Relaxed structures: Pm-3m Ca3BiN(100) on C2/c LiTa3O8(010)

2 cells of Ca3BiN(100) on 1 of LiTa3O8(010), with [001] along [001]; the film is strained by +3.1% and −3.9% in the plane and +0.4% along its normal. The learned potential PET-MAD placed the film on the substrate, for up to three pairs of terminations. DFT then relaxed up to 6 Å on each side of the interface, with the rest of the substrate held and the rest of the film rigid, and the same atoms of each slab alone.

The interface (10 Bi, 30 Ca, 8 Li, 10 N, 64 O and 24 Ta atoms), relaxed in r2SCAN+rVV10:
146
Lattice="5.0269 0 0 -0.1262 9.3838 0 0 0 61.44" pbc="T T F"
O 1.967 3.481 6.946
O 0.41 5.913 6.94
O 0.037 1.091 7.036
O 2.349 8.295 7.032
Li 3.706 4.686 7.378
Ta 3.769 -0.001 7.818
Ta 1.111 2.512 8.124
Ta 1.274 6.874 8.12
O 2.673 1.277 8.618
O 4.499 3.36 8.61
O 2.914 6.025 8.608
O 4.742 8.112 8.621
O 1.991 3.361 9.764
O 0.398 6.023 9.762
O 0.17 1.155 9.874
O 2.217 8.232 9.871
Ta 3.628 2.515 10.208
Ta 3.787 6.867 10.203
Li 1.197 4.691 11.004
Ta 1.13 9.382 11.081
O 2.812 1.161 11.31
O 4.603 8.223 11.307
O 4.469 3.626 11.438
O 2.945 5.76 11.436
O 0.494 1.093 12.647
O 1.894 8.291 12.647
O 2.084 3.596 12.856
O 0.304 5.787 12.856
Ta 3.707 4.692 12.966
Li 3.77 0 13.094
Ta 1.211 2.254 13.923
Ta 1.176 7.13 13.923
O 4.569 3.444 14.205
O 2.845 5.94 14.205
O 2.831 1.353 14.343
O 4.583 8.031 14.343
O 0.317 1.353 15.492
O 2.07 8.031 15.492
O 2.056 3.444 15.631
O 0.331 5.94 15.631
Ta 3.725 2.254 15.912
Ta 3.689 7.13 15.912
Li 1.257 0 16.742
Ta 1.194 4.692 16.87
O 4.597 3.596 16.98
O 2.817 5.787 16.98
O 3.007 1.093 17.189
O 4.407 8.291 17.189
O 1.957 3.599 18.396
O 0.43 5.785 18.396
O 0.367 1.096 18.606
O 2.021 8.288 18.606
Ta 3.77 0 18.715
Li 3.707 4.692 18.843
Ta 1.239 2.438 19.673
Ta 1.148 6.946 19.673
O 2.908 1.248 19.954
O 4.506 8.136 19.954
O 4.646 3.339 20.093
O 2.768 6.045 20.093
O 2.133 3.339 21.242
O 0.254 6.045 21.242
O 0.394 1.248 21.38
O 1.993 8.136 21.38
Ta 3.753 2.438 21.662
Ta 3.662 6.946 21.662
Li 1.194 4.692 22.491
Ta 1.257 0 22.619
O 2.88 1.096 22.73
O 4.534 8.288 22.73
O 4.47 3.599 22.939
O 2.944 5.785 22.939
O 0.474 1.107 24.136
O 1.909 8.3 24.146
O 2.092 3.592 24.415
O 0.31 5.807 24.357
Ta 3.706 4.684 24.487
Li 3.766 0.007 24.556
Ta 1.145 2.254 25.433
Ta 1.208 7.122 25.402
O 4.6 3.492 25.71
O 2.849 5.947 25.706
O 4.623 8.052 25.827
O 2.756 1.313 25.858
O 0.239 1.319 26.959
O 2.078 8.039 27.021
O 0.317 5.958 27.141
O 2.053 3.336 27.292
Ta 3.756 7.218 27.431
Ta 3.574 2.024 27.525
Li 1.23 0.062 27.832
Ta 1.014 4.619 28.299
O 4.482 3.475 28.526
O 2.826 5.881 28.486
O 2.791 0.943 28.704
O 4.678 8.149 28.705
Ca 1.399 7.372 29.938
N 0.986 5.058 30.123
Ca 3.607 4.643 30.336
Bi 3.54 7.45 32.478
Ca 1.054 0.579 32.688
Ca 1.037 4.981 32.662
Bi 3.554 2.721 32.794
N 1.07 0.418 35.005
N 1.017 5.127 35.047
Ca 3.531 5.128 35.048
Ca 0.981 7.456 34.978
Ca 3.584 0.41 35.051
Ca 1.042 2.781 35.12
Ca 1.075 0.427 37.494
Bi 3.557 2.773 37.494
Ca 1.012 5.119 37.494
Bi 3.494 7.465 37.494
N 1.075 0.427 39.943
Ca 3.588 0.427 39.943
Ca 1.043 2.773 39.943
N 1.012 5.119 39.943
Ca 3.525 5.119 39.943
Ca 0.98 7.465 39.943
Ca 1.075 0.427 42.391
Bi 3.557 2.773 42.391
Ca 1.012 5.119 42.391
Bi 3.494 7.465 42.391
N 1.075 0.427 44.84
Ca 3.588 0.427 44.84
Ca 1.043 2.773 44.84
N 1.012 5.119 44.84
Ca 3.525 5.119 44.84
Ca 0.98 7.465 44.84
Ca 1.075 0.427 47.288
Bi 3.557 2.773 47.288
Ca 1.012 5.119 47.288
Bi 3.494 7.465 47.288
Ca 0.982 7.484 49.629
N 1.078 0.437 49.688
Ca 3.594 0.438 49.747
Ca 3.525 5.101 49.716
Ca 1.049 2.749 49.822
N 1.008 5.107 49.752
Bi 3.488 7.404 51.999
Ca 0.996 5.301 52.056
Ca 1.086 0.137 52.216
Bi 3.565 2.831 52.366
N 1.067 0.449 54.505
Ca 1.071 2.539 54.53
Ca 3.468 9.353 54.531

The strained slab of Pm-3m Ca3BiN(100) alone (10 Bi, 30 Ca and 10 N atoms), relaxed in r2SCAN+rVV10:
50
Lattice="5.0269 0 0 -0.1262 9.3838 0 0 0 38.4" pbc="T T F"
Ca 3.453 4.753 7.073
N 1.062 5.236 7.094
Ca 0.999 7.324 7.117
Bi 3.499 7.577 9.247
Ca 0.995 4.887 9.381
Ca 1.046 0.656 9.546
Bi 3.536 2.753 9.568
N 1.06 0.468 11.842
Ca 3.513 5.167 11.843
Ca 0.969 7.49 11.765
Ca 3.573 0.469 11.885
N 1.002 5.173 11.878
Ca 1.03 2.838 11.954
Ca 1.062 0.48 14.303
Bi 3.544 2.825 14.303
Ca 0.999 5.171 14.303
Bi 3.481 7.517 14.303
N 1.062 0.48 16.752
Ca 3.576 0.48 16.752
Ca 1.031 2.825 16.752
N 0.999 5.171 16.752
Ca 3.513 5.171 16.752
Ca 0.968 7.517 16.752
Ca 1.062 0.48 19.201
Bi 3.544 2.825 19.201
Ca 0.999 5.171 19.201
Bi 3.481 7.517 19.201
N 1.062 0.48 21.649
Ca 3.576 0.48 21.649
Ca 1.031 2.825 21.649
N 0.999 5.171 21.649
Ca 3.513 5.171 21.649
Ca 0.968 7.517 21.649
Ca 1.062 0.48 24.098
Bi 3.544 2.825 24.098
Ca 0.999 5.171 24.098
Bi 3.481 7.517 24.098
Ca 0.97 7.536 26.439
N 1.065 0.489 26.497
Ca 3.513 5.154 26.526
Ca 3.582 0.49 26.556
Ca 1.037 2.801 26.631
N 0.996 5.159 26.561
Bi 3.475 7.456 28.808
Ca 0.983 5.354 28.865
Ca 1.074 0.19 29.025
Bi 3.553 2.883 29.175
Ca 3.582 0.022 31.34
N 1.054 0.501 31.314
Ca 1.059 2.592 31.339

The interface (10 Bi, 30 Ca, 8 Li, 10 N, 64 O and 24 Ta atoms), relaxed in r2SCAN+rVV10:
146
Lattice="5.0269 0 0 -0.1262 9.3838 0 0 0 61.44" pbc="T T F"
O 1.967 3.481 6.703
O 0.41 5.913 6.698
O 0.037 1.091 6.794
O 2.349 8.295 6.79
Li 3.706 4.686 7.135
Ta 3.769 -0.001 7.576
Ta 1.111 2.512 7.882
Ta 1.274 6.874 7.878
O 2.673 1.277 8.376
O 4.499 3.36 8.368
O 2.914 6.025 8.366
O 4.742 8.112 8.379
O 1.991 3.361 9.522
O 0.398 6.023 9.52
O 0.17 1.155 9.632
O 2.217 8.232 9.629
Ta 3.628 2.515 9.966
Ta 3.787 6.867 9.961
Li 1.197 4.691 10.762
Ta 1.13 9.382 10.839
O 2.812 1.161 11.068
O 4.603 8.223 11.065
O 4.469 3.626 11.195
O 2.945 5.76 11.194
O 0.494 1.093 12.405
O 1.894 8.291 12.405
O 2.084 3.596 12.614
O 0.304 5.787 12.614
Ta 3.707 4.692 12.723
Li 3.77 0 12.852
Ta 1.211 2.254 13.681
Ta 1.176 7.13 13.681
O 4.569 3.444 13.963
O 2.845 5.94 13.963
O 2.831 1.353 14.101
O 4.583 8.031 14.101
O 0.317 1.353 15.25
O 2.07 8.031 15.25
O 2.056 3.444 15.389
O 0.331 5.94 15.389
Ta 3.725 2.254 15.67
Ta 3.689 7.13 15.67
Li 1.257 0 16.5
Ta 1.194 4.692 16.628
O 4.597 3.596 16.738
O 2.817 5.787 16.738
O 3.007 1.093 16.947
O 4.407 8.291 16.947
O 1.957 3.599 18.154
O 0.43 5.785 18.154
O 0.367 1.096 18.363
O 2.021 8.288 18.363
Ta 3.77 0 18.473
Li 3.707 4.692 18.601
Ta 1.239 2.438 19.431
Ta 1.148 6.946 19.431
O 2.908 1.248 19.712
O 4.506 8.136 19.712
O 4.646 3.339 19.851
O 2.768 6.045 19.851
O 2.133 3.339 21
O 0.254 6.045 21
O 0.394 1.248 21.138
O 1.993 8.136 21.138
Ta 3.753 2.438 21.42
Ta 3.662 6.946 21.42
Li 1.194 4.692 22.249
Ta 1.257 0 22.377
O 2.88 1.096 22.487
O 4.534 8.288 22.487
O 4.47 3.599 22.696
O 2.944 5.785 22.696
O 0.445 1.086 23.86
O 2.076 3.625 24.045
O 1.846 8.298 23.978
Ta 3.701 4.752 24.245
O 0.27 5.853 24.22
Li 3.653 9.331 24.389
Ta 1.223 2.271 25.055
Ta 1.199 7.159 25.305
O 4.6 3.45 25.393
O 2.828 1.358 25.493
O 2.786 5.887 25.506
O 4.626 8.019 25.862
O 0.384 1.351 26.659
O 2.077 3.442 26.817
O 2.131 7.995 26.868
Ta 3.78 2.228 27.061
O 0.296 5.944 27.159
Ta 3.744 7.167 27.508
Li 1.535 0.167 27.553
O 4.604 3.569 28.141
Ta 1.271 4.548 28.063
O 3.041 1.101 28.27
O 2.702 5.791 28.414
O 4.355 8.179 28.875
Ca 4.142 0.756 30.18
Bi 1.609 3.048 30.535
Ca 4.11 3.236 32.475
N 4.101 0.67 32.632
Ca 1.616 0.904 32.822
Ca 1.574 5.361 32.797
Ca 4.047 7.729 32.904
N 4.064 5.48 32.985
Ca 4.121 0.807 35.202
Ca 4.076 5.352 35.248
Bi 1.52 7.81 35.163
Bi 1.582 3.077 35.264
Ca 1.615 0.739 37.664
N 4.128 0.739 37.664
Ca 4.097 3.085 37.664
Ca 1.552 5.431 37.664
N 4.065 5.431 37.664
Ca 4.034 7.777 37.664
Ca 4.128 0.739 40.112
Bi 1.583 3.085 40.112
Ca 4.065 5.431 40.112
Bi 1.52 7.777 40.112
Ca 1.615 0.739 42.561
N 4.128 0.739 42.561
Ca 4.097 3.085 42.561
Ca 1.552 5.431 42.561
N 4.065 5.431 42.561
Ca 4.034 7.777 42.561
Ca 4.128 0.739 45.009
Bi 1.583 3.085 45.009
Ca 4.065 5.431 45.009
Bi 1.52 7.777 45.009
Ca 1.615 0.739 47.458
N 4.128 0.739 47.458
Ca 4.097 3.085 47.458
Ca 1.552 5.431 47.458
N 4.065 5.431 47.458
Ca 4.034 7.777 47.458
Bi 1.515 7.781 49.844
Ca 4.136 0.625 49.894
Bi 1.581 3.088 49.917
Ca 4.056 5.522 49.912
Ca 4.104 3.035 52.065
N 4.126 0.776 52.199
Ca 1.543 5.555 52.297
N 4.055 5.326 52.448
Ca 1.627 0.621 52.498
Ca 4.033 7.917 52.679
Ca 4.046 5.599 54.745
Bi 1.53 7.518 54.805

The strained slab of Pm-3m Ca3BiN(100) alone (10 Bi, 30 Ca and 10 N atoms), relaxed in r2SCAN+rVV10:
50
Lattice="5.0269 0 0 -0.1262 9.3838 0 0 0 38.4" pbc="T T F"
Ca 4.133 0.93 6.984
Bi 1.614 2.851 6.954
Ca 4.118 3.223 9.067
N 4.141 0.639 9.276
Ca 1.59 5.287 9.325
Ca 1.628 0.864 9.468
N 4.076 5.462 9.574
Ca 4.059 7.72 9.659
Bi 1.54 7.775 11.822
Ca 4.139 0.82 11.861
Bi 1.601 3.071 11.896
Ca 4.093 5.31 11.873
Ca 1.633 0.73 14.301
N 4.146 0.73 14.301
Ca 4.115 3.076 14.301
Ca 1.57 5.422 14.301
N 4.083 5.422 14.301
Ca 4.052 7.768 14.301
Ca 4.146 0.73 16.75
Bi 1.601 3.076 16.75
Ca 4.083 5.422 16.75
Bi 1.538 7.768 16.75
Ca 1.633 0.73 19.198
N 4.146 0.73 19.198
Ca 4.115 3.076 19.198
Ca 1.57 5.422 19.198
N 4.083 5.422 19.198
Ca 4.052 7.768 19.198
Ca 4.146 0.73 21.647
Bi 1.601 3.076 21.647
Ca 4.083 5.422 21.647
Bi 1.538 7.768 21.647
Ca 1.633 0.73 24.096
N 4.146 0.73 24.096
Ca 4.115 3.076 24.096
Ca 1.57 5.422 24.096
N 4.083 5.422 24.096
Ca 4.052 7.768 24.096
Ca 4.154 0.616 26.532
Ca 4.074 5.513 26.549
Bi 1.533 7.771 26.482
Bi 1.599 3.078 26.554
Ca 4.122 3.025 28.702
N 4.144 0.767 28.836
Ca 1.562 5.546 28.935
Ca 1.645 0.612 29.135
N 4.073 5.317 29.086
Ca 4.051 7.908 29.317
Ca 4.064 5.59 31.383
Bi 1.548 7.509 31.443
